Relaxed surfaces of NaRuO3 (Pnma)

Miller indices refer to the conventional cell with roughly a = 5.4 Å, b = 7.5 Å, c = 5.3 Å. A slab's termination, or an adsorbate's site, needn't be the most stable one. Unless it was free, the lattice is the bulk crystal's, which may come from another functional.

A (011) slab (20 Na, 60 O and 20 Ru atoms), relaxed in r2SCAN:
100
Lattice="5.3501 0 0 0 9.1922 0 0 0 37.8349" pbc="T T F"
O 3.173 6.643 6.936
Ru 2.63 6.076 8.425
O 0.91 5.53 8.665
O 3.339 0.362 8.859
Na 2.643 2.684 8.9
O 3.704 4.704 9.08
Na 5.21 7.723 9.125
O 0.27 2.915 9.409
O 3.015 7.169 9.882
Ru 0.017 4.505 10.193
Ru 2.73 9.055 10.41
O 2.668 1.796 10.97
O 5.286 6.376 11.044
O 0.988 8.834 10.959
Na 5.219 1.634 11.328
O 1.614 4.28 11.3
O 4.313 3.87 11.682
Na 3.068 5.897 11.671
O 3.892 8.791 11.804
Ru 2.684 3.061 12.367
Ru 0.064 7.632 12.416
O 1.126 2.254 13.144
O 1.702 6.917 13.097
Na 0.264 4.635 13.438
Na 2.517 0.105 13.596
O 3.799 1.963 13.551
O 4.345 6.586 13.554
O 2.672 4.457 13.792
O 0.184 9.031 13.801
Ru 0.023 1.577 14.572
Ru 2.71 6.182 14.621
O 5.317 3.385 15.323
O 2.806 7.964 15.363
O 1.124 5.851 15.609
O 1.616 1.232 15.663
Na 2.926 3.114 15.654
Na 5.175 7.74 15.694
O 4.295 0.931 16.044
O 3.809 5.535 16.058
Ru 2.708 0.086 16.771
Ru 0.035 4.653 16.755
O 1.641 3.819 17.427
O 1.138 8.4 17.461
Na 0.271 1.64 17.781
Na 2.485 6.248 17.798
O 4.311 3.517 17.86
O 3.814 8.114 17.884
O 2.651 1.382 18.194
O 0.119 5.972 18.183
Ru 2.71 3.174 18.918
Ru 0.035 7.751 18.917
O 5.326 0.352 19.641
O 2.794 4.954 19.652
O 1.139 2.811 19.951
Na 5.16 4.678 20.037
O 1.636 7.408 19.975
Na 2.946 0.093 20.054
O 3.813 2.526 20.374
O 4.316 7.106 20.407
Ru 0.033 1.647 21.064
Ru 2.71 6.272 21.08
O 1.62 0.802 21.791
O 1.134 5.391 21.777
Na 2.5 3.185 22.141
O 4.291 0.501 22.172
O 3.799 5.074 22.226
Na 0.251 7.811 22.181
O 0.131 2.961 22.472
O 2.642 7.541 22.512
Ru 0.035 4.744 23.213
Ru 2.699 0.156 23.263
O 2.859 1.895 24.034
O 5.347 6.468 24.043
Na 5.192 1.629 24.239
O 1.67 4.34 24.281
O 1.124 8.963 24.283
Na 2.939 6.291 24.397
O 4.377 4.008 24.738
O 3.801 8.672 24.691
Ru 2.74 3.294 25.419
Ru 0.009 7.864 25.468
O 1.217 2.134 26.031
Na 0.393 5.028 26.164
O 1.638 7.055 26.153
Na 2.544 0.1 26.507
O 4.289 6.645 26.535
O 2.611 4.55 26.791
O 3.663 2.092 26.876
O 5.343 9.129 26.865
Ru 0.055 1.87 27.425
Ru 2.692 6.42 27.642
O 0.34 3.756 27.953
O 2.945 8.011 28.426
Na 2.535 3.203 28.71
O 1.029 6.222 28.755
Na 5.318 8.242 28.935
O 0.664 1.371 28.976
O 3.585 5.396 29.17
Ru 5.305 4.85 29.41
O 0.498 4.283 30.899

A (112) slab (20 Na, 60 O and 20 Ru atoms), relaxed in r2SCAN with the first 40 atoms held:
100
Lattice="9.2314 0 0 -3.0301 10.195 0 0 0 25.9764" pbc="T T F"
O 4.001 9.254 10.852
Ru 7.681 0.872 11.016
Ru 6.166 5.97 11.016
O 8.331 2.685 11.181
Na 4.73 0.126 11.53
O 2.451 7.14 11.57
Na 2.951 4.906 11.722
O 4.236 2.618 11.785
O 6.545 7.707 11.789
O 0.024 0.219 11.928
O 7.657 5.216 11.989
Ru 0 4.105 12.146
Ru -1.515 9.203 12.146
O 1.575 2.995 12.303
O -0.024 7.991 12.364
O 2.686 0.503 12.502
O 4.995 5.593 12.507
Na 6.28 3.304 12.57
O 6.781 1.07 12.722
Na 4.501 8.085 12.762
O 0.901 5.525 13.111
Ru 3.065 2.241 13.275
Ru 1.55 7.338 13.275
O 2.2 9.151 13.44
O -0.65 3.411 13.829
Na -1.401 6.591 13.789
Na -0.15 1.177 13.981
O 3.445 3.978 14.048
O -1.894 9.083 14.043
O 4.556 1.487 14.248
O 3.125 6.685 14.187
Ru 6.131 0.376 14.405
Ru 4.616 5.474 14.405
O 6.106 4.262 14.623
O 4.675 9.461 14.562
O 1.894 1.864 14.766
O 5.787 6.969 14.761
Na 0.15 9.77 14.829
Na 1.401 4.356 15.021
O 0.65 7.536 14.981
O 8.27 1.5 6.584
O 6.579 6.387 6.801
O 1.68 0.221 7.582
Ru 0.256 1.339 7.76
O -0.056 5.073 7.769
Ru -1.251 6.45 7.767
O -0.29 8.032 7.802
Na 6.338 0.618 7.886
O 5.205 2.894 8.05
Na 4.72 5.33 8.09
O 3.782 8.557 8.259
O 0.876 2.799 8.678
O 2.22 6.37 8.759
Ru -0.017 9.661 8.823
Ru 1.548 4.65 8.888
O 8.62 0.584 9.238
Na 7.721 3.541 9.164
Na 5.985 8.564 9.342
O 3.507 1.226 9.405
O 3.181 3.981 9.5
O -1.8 6.637 9.539
O 1.512 8.94 9.636
Ru 4.67 2.731 9.768
Ru 3.159 7.865 9.795
O 4.709 6.711 9.942
O 6.164 1.514 10.022
O 5.846 4.296 10.154
O -1.248 9.376 10.163
O 0.602 4.91 10.439
Na 0.28 7.094 10.419
Na 1.514 1.606 10.602
O 6.99 1.764 15.445
Ru 7.647 3.649 15.605
O -0.821 5.424 15.612
Ru 6.11 8.688 15.585
Na 4.862 2.825 16.079
O 2.485 9.742 16.131
Na 3.099 7.606 16.196
O 0.344 0.228 16.368
O 4.271 5.429 16.397
O 0.051 3.02 16.494
O -1.605 7.93 16.595
Ru 1.457 1.768 16.727
Ru -0.088 6.803 16.734
O 3.085 0.592 16.827
O 2.831 3.202 16.927
O 1.646 5.854 16.888
O 5.079 8.364 17.059
O 6.831 3.803 17.218
Na 7.523 0.525 17.342
Na 6.271 6.094 17.325
Ru 2.972 4.882 17.675
Ru 1.451 9.946 17.672
O 0.747 8.298 17.943
O -0.69 6.037 18.247
Na -1.653 9.43 18.294
O 1.102 1.642 18.497
Na -0.394 3.779 18.57
O 5.522 0.473 18.814
O 3.335 4.887 19.311

A (121) slab (16 Na, 48 O and 16 Ru atoms), relaxed in r2SCAN:
80
Lattice="7.5183 0 0 -0.096 10.6354 0 0 0 25.083" pbc="T T F"
O 1.642 0.464 7.254
O 5.245 2.247 7.291
O 1.556 5.66 7.316
O 6.036 7.472 7.261
Na 3.729 4.146 7.905
Na 0.043 9.259 8.082
O 3.747 6.668 8.25
Na 0.072 4.089 8.486
Na 3.854 9.214 8.462
O 7.447 1.809 8.712
Ru 1.82 1.288 8.771
Ru 5.564 1.394 8.77
Ru 1.892 6.59 8.758
Ru 5.649 6.672 8.757
O 3.689 0.855 8.87
O -0.015 6.564 9.205
O 1.887 8.421 9.247
O 2.166 3.067 9.286
O 5.481 4.865 9.277
O 5.833 10.24 9.254
O 1.513 0.312 10.25
O 5.249 7.699 10.169
O 5.415 2.316 10.305
O 2.189 5.668 10.263
O 0.055 3.996 10.957
O 3.686 9.577 11.136
Na 7.436 1.569 11.19
Ru 1.947 3.968 11.244
Ru 5.687 4.033 11.238
O -0.073 8.998 11.228
Ru 1.804 9.263 11.215
Ru 5.593 9.335 11.209
Na 3.686 1.27 11.286
O 3.813 4.011 11.441
Na 0.187 6.586 11.423
Na 3.865 6.538 11.48
O 5.87 0.399 12.14
O 1.779 2.243 12.13
O 5.812 5.756 12.138
O 2.091 7.586 12.154
O 1.744 4.93 12.943
O 5.427 8.378 12.929
O 1.707 10.208 12.945
O 5.835 3.086 12.953
O 3.802 1.318 13.642
Na 3.653 9.426 13.604
Na 7.331 9.379 13.66
Ru 1.928 1.296 13.845
Ru 5.667 1.361 13.839
Na 3.928 4.059 13.797
Na 0.178 3.76 13.893
O 3.833 6.387 13.947
Ru 1.926 6.629 13.874
Ru 5.714 6.701 13.868
O 0.073 6.967 13.855
O 0.041 1.333 14.126
O 2.199 3.013 14.778
O 6.101 5.017 14.833
O 5.329 10.296 14.82
O 2.269 8.265 14.914
O 2.134 0.463 15.806
O 5.448 2.262 15.797
O 1.685 5.724 15.829
O 5.631 7.543 15.836
O 0.015 9.401 15.879
O 3.926 4.474 16.213
Ru 2.05 3.935 16.313
Ru 5.795 4.041 16.312
Ru 1.87 9.292 16.326
Ru 5.626 9.375 16.325
O 0.168 3.52 16.371
Na 0.024 1.24 16.597
Na 3.664 6.75 16.622
O 3.772 9.296 16.833
Na -0.043 6.705 17.001
Na 3.885 1.183 17.178
O 2.369 3.082 17.792
O 5.972 4.865 17.829
O 1.482 8.492 17.822
O 5.962 10.304 17.767

A (012) slab (20 Na, 60 O and 20 Ru atoms, net moment 0.7 μB), relaxed in r2SCAN:
100
Lattice="5.3501 0 0 0 15.9462 0 0 0 27.8598" pbc="T T F"
O 3.459 13.886 7.005
O 0.07 5.321 7.199
Na 5.082 12.18 7.622
O 1.15 10.446 8.244
O 5.083 8.11 8.369
O 4.255 1.979 8.533
Ru 0.097 6.337 8.532
Na 2.664 8.541 8.544
Ru 2.717 14.226 8.507
O 3.899 10.48 8.626
Na 0.16 0.154 8.89
O 2.483 0.042 8.965
O 1.029 13.602 9.024
O 1.79 6.349 9.343
Ru 5.343 9.845 9.481
Ru 2.864 1.905 9.64
O 2.689 3.761 9.735
O 3.698 13.268 9.742
O 4.474 5.863 10.036
Na 5.287 3.584 10.052
Na 2.449 11.405 10.077
O 1.559 9.066 10.526
O 1.076 1.697 10.629
O 0.154 11.423 10.597
Ru 2.716 5.378 10.826
O 4.221 8.968 10.938
Ru 0.027 13.313 10.859
O 5.247 15.244 10.95
O 3.707 1.513 11.228
Na 0.239 7.238 11.525
Na 2.972 15.121 11.552
O 1.09 4.741 11.666
O 2.668 6.957 11.893
O 1.63 13.321 11.867
Ru 2.696 8.875 12.014
Ru 0.08 0.925 12.061
O 3.774 4.482 12.216
O 2.771 10.827 12.247
O 4.3 13.112 12.394
Na 2.461 2.718 12.709
Na 5.143 10.629 12.712
O 1.616 0.287 12.943
O 0.123 2.571 13.054
O 1.118 8.811 13.211
Ru 0.042 4.498 13.268
Ru 2.689 12.405 13.298
O 4.286 0.132 13.447
O 5.29 6.373 13.569
O 3.798 8.672 13.682
Na 0.27 14.252 13.86
Na 2.945 6.218 14
O 1.123 11.798 14.178
O 2.615 14.097 14.291
O 1.611 4.391 14.413
Ru 2.717 0.026 14.592
Ru 0.014 8.065 14.562
O 3.793 11.659 14.648
O 2.799 1.952 14.806
O 4.291 4.236 14.916
Na 2.468 9.841 15.147
Na 5.136 1.805 15.151
O 1.625 7.357 15.466
O 1.099 0.042 15.644
O 0.096 9.642 15.613
Ru 2.755 3.599 15.799
Ru 0.021 11.594 15.846
O 4.305 7.149 15.993
O 5.343 13.512 15.966
O 3.765 15.729 16.193
Na 0.297 5.348 16.308
Na 2.915 13.231 16.335
O 1.032 3.011 16.631
O 2.572 5.226 16.91
O 1.546 11.502 16.922
Ru 2.703 7.156 17.001
Ru 0.041 15.092 17.034
O 3.751 2.826 17.231
O 2.829 9.046 17.263
O 4.234 11.404 17.334
Na 2.612 0.939 17.808
Na 5.124 9.065 17.782
O 1.799 14.606 17.824
O 0.014 0.762 18.125
O 1.023 7.202 18.118
Ru 0.189 2.618 18.22
Ru 2.668 10.625 18.378
O 4.465 14.12 18.517
O 3.704 6.867 18.836
O 5.158 4.481 18.895
Na 2.835 4.37 18.97
O 1.224 9.99 19.234
O 1.58 2.544 19.327
Na 5.339 11.928 19.316
Ru 2.772 14.133 19.328
Ru 0.042 6.244 19.353
O 2.408 12.359 19.491
O 3.825 10.024 19.615
Na 2.407 8.29 20.238
O 2.745 15.149 20.661
O 0.784 6.583 20.855

A (211) slab (20 Na, 60 O and 20 Ru atoms, net moment 4 μB), relaxed in r2SCAN with the first 40 atoms held:
100
Lattice="9.1922 0 0 3.1215 10.1674 0 0 0 27.0113" pbc="T T F"
Na 9.287 6.947 11.552
O 5.841 9.517 11.563
O 8.6 4.768 11.77
Na 7.726 1.624 11.939
O 4.407 7.209 11.897
O 2.846 2.049 12.02
O 10.437 9.271 11.96
O 4.004 4.523 12.167
Ru 4.639 2.699 12.337
Ru 6.2 7.783 12.337
O 5.275 0.875 12.507
O 6.432 3.349 12.654
Na 1.552 3.774 12.735
O 1.963 6.294 12.714
O 7.993 8.357 12.777
O 0.679 0.63 12.904
O 6.559 6.048 13.111
Na 3.113 8.618 13.122
Ru 7.718 4.537 13.474
Ru 9.278 9.621 13.474
Na 3.13 0.456 13.827
O 8.876 3.026 13.838
O 5.564 8.444 14.045
O 7.443 0.717 14.171
O 4.28 2.78 14.234
Na 4.691 5.3 14.214
O 9.003 5.725 14.294
O 10.161 8.199 14.442
Ru 9.235 1.291 14.612
Ru 10.796 6.375 14.612
O 2.239 4.551 14.782
O 3.397 7.025 14.929
Na 7.709 7.45 15.009
O 8.12 9.97 14.989
O 1.836 1.865 15.052
O 6.836 4.306 15.178
Na 6.148 2.127 15.396
O 3.523 9.725 15.386
Ru 3.122 3.129 15.749
Ru 4.682 8.213 15.749
O 5.736 2.182 7.456
O 6.727 7.696 7.806
O 9.926 3.442 8.421
Na 9.498 1.277 8.513
Ru 6.272 2.32 9.043
Ru 7.86 7.339 9.017
Na 3.06 3.41 9.054
O 8.899 5.88 9.107
O 2.419 1.113 9.518
O 7.407 3.693 9.482
Na 4.744 7.896 9.531
O 8.991 8.738 9.546
O 7.364 0.897 9.598
O 4.221 5.603 9.705
Ru 9.315 4.075 9.985
O 11.376 7.401 10.15
Ru 10.839 9.171 10.145
O 3.465 9.749 10.163
O 4.976 2.563 10.345
Na 4.462 0.186 10.442
O 1.843 4.696 10.486
O 6.868 7.063 10.583
O 9.541 2.368 10.865
Na 6.121 4.958 10.905
Ru 1.598 0.884 11.122
Ru 3.155 5.916 11.142
Na 9.298 4.177 15.988
O 5.789 6.73 16.167
O 8.569 2.062 16.386
Na 10.764 8.936 16.436
O 4.368 4.343 16.463
O 10.43 6.482 16.536
O 5.912 9.411 16.758
Ru 7.699 10.023 16.828
O 3.951 1.67 16.874
Ru 6.199 4.942 16.936
O 8.01 5.493 17.215
O 8.36 8.246 17.157
Na 1.569 1.066 17.326
O 1.876 3.497 17.307
O 6.341 0.401 17.593
O 6.463 3.161 17.597
Na 3.213 5.854 17.554
O 3.849 7.926 17.588
Ru 7.667 1.642 17.949
O 8.91 0.097 18.084
Ru 9.109 6.783 18.102
O 5.641 5.468 18.585
Na 6.027 7.691 18.587
Na 4.665 2.872 18.726
O 10.556 7.836 18.99
Ru 1.761 3.753 19.13
Ru 2.949 8.693 19.052
O 9.698 5.032 19.232
O 7.977 2.262 19.524
O 8.013 6.983 19.496
O 3.292 4.449 19.561
O 1.597 2.149 19.726
Na 7.487 4.646 19.695
O 3.932 8.761 20.419

A (130) slab (20 Na, 60 O and 20 Ru atoms), relaxed in r2SCAN:
100
Lattice="5.2822 0 0 0 17.7259 0 0 0 26.2345" pbc="T T F"
O 4.879 6.357 6.936
O 2.603 15.079 6.943
O 0.319 1.665 7.453
Na 2.608 2.019 7.454
O 1.553 8.466 8.048
O 3.54 0.058 8.19
Ru 0.049 7.426 8.166
Ru 2.531 16.292 8.152
Na 2.534 12.959 8.289
Na 5.268 4.171 8.516
O 0.835 16.881 8.474
O 2.274 3.958 8.585
O 4.833 13.022 8.606
Ru 5.247 0.882 9.014
O 4.06 8.445 9.005
O 1.117 10.893 9.139
Ru 2.508 9.671 9.273
O 4.247 2.44 9.609
O 0.508 6.334 9.606
Na 5.256 15.111 9.699
O 3.071 15.517 9.725
O 1.606 1.603 9.852
Na 2.685 6.611 9.886
O 3.706 10.945 9.95
Ru 5.24 12.19 10.142
Ru 2.602 3.227 10.219
O 1.539 13.292 10.347
O 3.703 4.83 10.691
O 4.89 0.02 10.803
O 1.992 8.775 10.793
O 1.043 4.134 11.028
Na 5.083 9.147 11.019
Na 2.637 17.671 10.973
O 4.162 13.388 11.203
Ru 5.235 5.632 11.432
Ru 2.583 14.528 11.453
O 1.059 15.671 11.568
Na 0.011 2.21 11.815
O 4.157 7.243 11.77
O 0.406 11.226 11.908
O 2.997 2.476 12.047
Na 2.678 11.533 12.032
O 1.51 6.553 12.192
O 3.668 15.778 12.371
Ru 5.233 16.958 12.528
Ru 2.624 8.043 12.638
O 1.433 0.416 12.776
O 3.663 9.648 12.883
Na 2.519 4.634 12.998
O 2.096 13.604 13.033
O 4.737 5.004 13.206
Na 5.16 13.974 13.242
O 1.022 8.96 13.357
O 4.074 0.466 13.464
Ru 5.265 10.565 13.602
Ru 2.592 1.65 13.712
O 1.027 2.83 13.868
O 4.151 12.055 14.048
Na 0.037 7.075 14.207
O 0.356 16.132 14.192
O 3.047 7.383 14.332
Na 2.652 16.398 14.425
O 1.515 11.365 14.469
O 3.7 2.937 14.672
Ru 5.224 4.08 14.786
Ru 2.594 12.976 14.808
O 1.521 5.22 15.037
Na 2.443 9.462 15.22
O 3.684 14.474 15.211
Na 5.278 0.938 15.267
O 2.249 0.862 15.437
O 4.633 9.833 15.447
O 1.062 13.778 15.549
O 4.181 5.316 15.893
Ru 5.244 15.381 16.02
Ru 2.599 6.418 16.097
O 1.065 7.662 16.29
Na 0.044 11.997 16.354
O 4.247 17.005 16.387
O 0.43 3.092 16.515
Na 2.615 3.497 16.54
O 3.149 12.274 16.633
O 1.606 16.168 16.631
Ru 5.149 8.937 16.966
O 3.758 7.716 17.1
Ru 2.606 0 17.226
O 1.419 10.162 17.235
O 2.193 5.586 17.634
Na 2.627 14.437 17.723
O 4.915 14.65 17.654
O 3.476 1.727 17.766
O 0.899 0.824 18.049
Na 5.175 5.649 17.95
Ru 5.172 2.316 18.088
Ru 2.69 11.182 18.073
O 4.195 10.143 18.191
Na 5.249 16.589 18.786
O 2.96 16.943 18.787
O 5.244 3.529 19.296
O 2.237 12.251 19.303

A (031) slab (20 Na, 60 O and 20 Ru atoms, net moment 0.5 μB), relaxed in r2SCAN with the first 40 atoms held:
100
Lattice="5.3501 0 0 0 17.5416 0 0 0 25.9439" pbc="T T F"
Ru 0 0.84 10.982
Ru 2.675 9.611 10.982
Na 0.228 4.08 11.526
Na 2.448 12.851 11.526
O 1.571 0.002 11.734
O 2.603 3.634 11.738
O 1.104 8.773 11.734
O 0.072 12.405 11.738
O 3.779 8.338 11.941
O 4.246 17.109 11.941
Ru 0 7.225 12.115
Ru 2.675 15.996 12.115
O 1.571 6.113 12.289
O 1.104 14.884 12.289
O 5.278 2.046 12.492
O 4.246 5.678 12.496
O 2.747 10.816 12.492
O 3.779 14.449 12.496
Na 2.903 1.6 12.704
Na 5.123 10.371 12.704
Ru 2.675 4.84 13.248
Ru 0 13.61 13.248
Na 2.448 8.079 13.792
Na 0.228 16.85 13.792
O 1.104 4.001 14
O 0.072 7.633 14.003
O 1.571 12.772 14
O 2.603 16.404 14.003
O 3.779 3.566 14.206
O 4.246 12.337 14.206
Ru 0 2.454 14.38
Ru 2.675 11.224 14.38
O 1.571 1.341 14.555
O 1.104 10.112 14.555
O 4.246 0.906 14.761
O 2.747 6.045 14.757
O 3.779 9.677 14.761
O 5.278 14.816 14.757
Na 5.123 5.599 14.969
Na 2.903 14.37 14.969
O 4.933 0.28 6.784
O 3.093 9.051 6.784
O 1.083 6.868 7.635
O 1.592 15.639 7.635
O 3.933 6.303 7.72
Ru 2.742 7.664 7.714
O 4.092 15.074 7.72
Ru 5.283 16.435 7.714
Na 5.092 2.323 8.038
O 2.713 2.664 8.029
Na 2.933 11.093 8.038
O 5.313 11.435 8.029
Ru 0.077 5.659 8.812
Ru 2.598 14.43 8.812
Na 2.451 0.201 9.1
Na 0.224 8.972 9.1
O 1.631 4.795 9.403
O 2.426 8.286 9.45
O 1.044 13.565 9.403
O 0.249 17.056 9.45
O 4.333 4.266 9.512
O 3.692 13.037 9.512
Ru 2.693 3.18 9.747
Ru 5.332 11.951 9.747
O 1.074 2.094 9.956
O 1.602 10.865 9.956
O 5.157 6.939 10.133
O 2.868 15.71 10.133
O 3.806 1.617 10.169
O 4.219 10.387 10.169
Na 2.942 6.305 10.568
Na 5.083 15.076 10.568
Ru 2.656 0.104 15.544
Ru 0.019 8.875 15.544
Na 2.482 3.135 16.012
Na 0.193 11.906 16.012
O 1.623 8.07 16.255
O 1.052 16.841 16.255
O 0.166 2.845 16.376
O 2.509 11.616 16.376
O 4.34 7.459 16.483
O 3.685 16.23 16.483
Ru 2.708 6.545 16.716
Ru 5.317 15.316 16.716
O 3.638 4.782 17.035
O 1.026 5.453 16.968
O 4.387 13.552 17.035
O 1.649 14.224 16.968
O 2.783 1.11 17.073
O 5.243 9.881 17.073
Na 5.072 0.784 17.325
Na 2.953 9.555 17.325
Ru 5.267 4.185 17.666
Ru 2.758 12.956 17.666
Na 0.333 7.62 18.315
Na 2.342 16.391 18.315
O 2.654 7.052 18.448
O 0.021 15.823 18.448
O 5.243 3.66 19.26
O 2.783 12.431 19.26

A (130) slab (20 Na, 60 O and 20 Ru atoms), relaxed in r2SCAN:
100
Lattice="5.2822 0 0 0 17.7259 0 0 0 26.3662" pbc="T T F"
O 4.777 16.144 6.939
O 2.691 6.953 7.099
Na 0.054 2.878 7.384
O 3.142 2.534 7.627
O 1.441 0.535 8.018
Ru 2.557 8.203 8.238
O 3.717 9.641 8.246
Ru 0.03 17.152 8.194
Na 2.621 4.77 8.458
Na 5.11 13.99 8.475
O 0.922 8.928 8.58
O 2.164 13.692 8.566
O 4.872 4.888 8.698
O 4.021 0.287 9.196
Ru 2.627 1.745 9.172
Ru 5.146 10.469 9.29
O 1.086 2.868 9.361
O 4.192 12.058 9.392
O 0.468 15.995 9.612
Na 0.018 6.999 9.719
O 1.506 11.326 9.794
O 3.168 7.596 9.886
Na 2.638 16.323 9.953
Ru 2.531 12.963 10.141
O 3.747 2.865 10.253
Ru 5.243 4.118 10.319
O 1.565 5.315 10.455
O 3.698 14.449 10.624
O 2.118 0.782 10.879
O 4.729 9.811 10.941
Na 2.52 9.605 10.987
O 1.045 13.778 11.05
Na 5.154 1.121 11.1
O 4.157 5.409 11.286
Ru 5.204 15.347 11.436
Ru 2.601 6.505 11.536
O 1.043 7.688 11.64
O 4.147 16.877 11.816
Na 5.276 11.965 11.932
O 3.018 12.145 12.025
O 0.368 3.262 12.08
Na 2.636 3.482 12.162
O 1.48 16.21 12.186
O 3.699 7.767 12.482
Ru 2.564 0.058 12.589
Ru 5.243 8.875 12.708
O 1.434 10.09 12.825
O 3.679 1.608 12.97
Na 2.509 14.361 13.022
O 2.105 5.662 13.172
O 4.746 14.599 13.197
Na 5.15 5.9 13.348
O 1.038 0.927 13.4
O 4.075 10.171 13.545
Ru 2.603 11.387 13.661
Ru 5.205 2.477 13.781
O 1.058 12.494 13.887
O 4.121 4.051 14.184
Na 5.278 16.779 14.207
O 0.376 8.117 14.344
O 3.01 16.998 14.29
Na 2.634 8.295 14.438
O 1.506 3.384 14.553
O 3.684 12.574 14.729
Ru 5.241 13.756 14.834
Ru 2.563 4.913 14.934
O 1.517 14.852 15.084
Na 2.513 1.413 15.27
O 3.686 6.483 15.32
O 2.088 10.45 15.429
Na 5.161 10.655 15.383
O 4.759 1.753 15.492
O 1.057 5.812 15.746
O 4.206 14.946 15.916
Ru 2.602 16.143 16.051
O 1.106 17.396 16.117
Ru 5.172 7.297 16.228
Na 5.279 3.937 16.416
O 0.527 12.665 16.483
O 4.147 8.935 16.576
Na 2.66 13.263 16.651
O 3.11 4.264 16.756
O 1.551 8.203 16.977
O 3.728 17.392 17.01
Ru 2.505 9.792 17.079
Ru 5.268 0.789 17.198
O 1.38 2.247 17.174
O 2.231 15.373 17.672
O 4.805 6.568 17.803
O 3.563 11.333 17.79
Na 2.469 6.271 17.893
Na 5.262 15.492 17.913
O 1.076 10.62 18.124
Ru 5.199 12.058 18.132
Ru 2.671 3.108 18.175
O 4.081 1.999 18.353
O 0.501 0.001 18.743
Na 2.695 17.382 18.986
O 0.05 13.308 19.27
O 2.138 4.121 19.428

A (101) slab (12 Na, 36 O and 12 Ru atoms), relaxed in r2SCAN with the first 20 atoms held:
60
Lattice="7.5183 0 0 0 7.523 0 0 0 24.7789" pbc="T T F"
O 6.017 1.881 11.169
O 0.123 4.081 11.198
O 0.123 7.203 11.198
O 2.361 5.642 11.27
Ru 2 0 11.534
Ru 5.759 0 11.534
Ru 2 3.761 11.534
Ru 5.759 3.761 11.534
O 1.638 1.881 11.797
O 3.876 0.32 11.869
O 3.876 3.442 11.869
O 5.5 5.642 11.898
Na 0.019 5.642 13.216
Na 3.705 5.642 13.29
O 6.118 0.32 13.406
O 6.118 3.442 13.406
O 1.688 4.081 13.421
O 1.688 7.203 13.421
Na 4.102 1.881 13.536
Na 0.269 1.881 13.61
O 2.126 1.88 7.293
O 3.826 4.009 7.353
O 5.987 5.642 7.4
O 3.826 7.275 7.353
Ru 1.994 0.046 7.796
Ru 1.994 3.715 7.796
Ru 5.679 3.79 7.814
Ru 5.679 7.495 7.814
O 0.067 0.212 7.899
O 5.466 1.881 7.855
O 0.067 3.549 7.899
O 1.758 5.642 7.917
Na 3.676 5.642 9.42
Na 7.496 5.642 9.467
O 2.348 0.377 9.586
O 2.348 3.384 9.586
O 5.35 4.12 9.611
O 5.35 7.164 9.61
Na 0.26 1.88 9.684
Na 4.054 1.88 9.817
O 2.281 1.881 14.912
O 3.932 4.076 14.95
O 3.932 7.209 14.95
O 6.171 5.642 15.04
Ru 2.078 0.01 15.392
Ru 2.078 3.751 15.392
Ru 5.793 3.774 15.399
Ru 5.793 7.51 15.399
O 5.454 1.881 15.56
O 0.17 0.295 15.685
O 0.17 3.467 15.685
O 1.818 5.642 15.739
Na 7.428 5.642 17.043
Na 3.808 5.642 17.092
O 2.404 0.313 17.156
O 2.405 3.448 17.156
O 5.532 4.044 17.176
O 5.532 7.24 17.176
Na 0.585 1.881 17.262
Na 4.087 1.881 17.346
